Relaxed surfaces of Sn3S4 (C2/m)

Miller indices refer to the conventional cell with roughly a = 15.1 Å, b = 3.8 Å, c = 6.8 Å, beta = 113.3°. A slab's termination, or an adsorbate's site, needn't be the most stable one. Unless it was free, the lattice is the bulk crystal's, which may come from another functional.

A (001) slab (12 S and 9 Sn atoms), relaxed in r2SCAN+rVV10:
21
Lattice="3.7658 0 0 1.8829 7.5261 0 0 0 29.5023" pbc="T T F"
S 1.883 2.715 7.21
Sn 3.766 5.241 7.174
S 1.883 6.994 7.851
Sn 3.766 1.962 8.778
S 3.766 4.513 9.692
S 1.883 1.296 10.394
Sn 1.883 6.198 10.414
Sn 3.766 7.322 13.111
S 1.883 4.656 13.16
S 3.766 1.453 13.813
Sn 3.766 3.966 14.751
S 3.766 6.48 15.689
S 1.883 3.276 16.343
Sn 3.766 0.61 16.391
Sn 1.883 1.735 19.088
S 1.883 6.636 19.109
S 3.766 3.419 19.81
Sn 3.766 5.97 20.725
S 1.883 0.939 21.652
Sn 3.766 2.691 22.328
S 1.883 5.217 22.292
